Relaxed crystal structures

BaPd2Bi (Pmmn), relaxed in r2SCAN+rVV10:
{"group": "Pmmn", "origin": 2, "cell": {"a": 4.846, "b": 7.288, "c": 5.949}, "sites": [["Ba", "2a", 0.25, 0.25, 0.1419], ["Pd", "4e", 0.25, 0.0561, 0.605], ["Bi", "2b", 0.25, 0.75, 0.3257]]}

BaPd2Ge (Pmmn), relaxed in r2SCAN+rVV10:
{"group": "Pmmn", "origin": 2, "cell": {"a": 4.397, "b": 6.998, "c": 6.021}, "sites": [["Ba", "2a", 0.25, 0.25, 0.1333], ["Pd", "4e", 0.25, 0.056, 0.6203], ["Ge", "2b", 0.25, 0.75, 0.3874]]}

BaPd2Al (Pmmn), relaxed in r2SCAN+rVV10:
{"group": "Pmmn", "origin": 2, "cell": {"a": 4.33, "b": 6.953, "c": 6.237}, "sites": [["Ba", "2a", 0.25, 0.25, 0.1389], ["Pd", "4e", 0.25, 0.0545, 0.6272], ["Al", "2b", 0.25, 0.75, 0.3881]]}

BaPd2Cd (Pmmn), relaxed in r2SCAN+rVV10:
{"group": "Pmmn", "origin": 2, "cell": {"a": 4.588, "b": 7.327, "c": 5.929}, "sites": [["Ba", "2a", 0.25, 0.25, 0.1441], ["Pd", "4e", 0.25, 0.0542, 0.6207], ["Cd", "2b", 0.25, 0.75, 0.3476]]}

BaScPd2 (Pmmn), relaxed in r2SCAN+rVV10:
{"group": "Pmmn", "origin": 2, "cell": {"a": 4.546, "b": 7.17, "c": 6.387}, "sites": [["Ba", "2a", 0.25, 0.25, 0.1352], ["Pd", "4e", 0.25, 0.0497, 0.6424], ["Sc", "2b", 0.25, 0.75, 0.3977]]}

BaPd2Sn (Pmmn), relaxed in PBEsol:
{"group": "Pmmn", "origin": 2, "cell": {"a": 4.622, "b": 7.208, "c": 6.018}, "sites": [["Ba", "2a", 0.25, 0.25, 0.1419], ["Pd", "4e", 0.25, 0.0565, 0.6187], ["Sn", "2b", 0.25, 0.75, 0.3628]]}
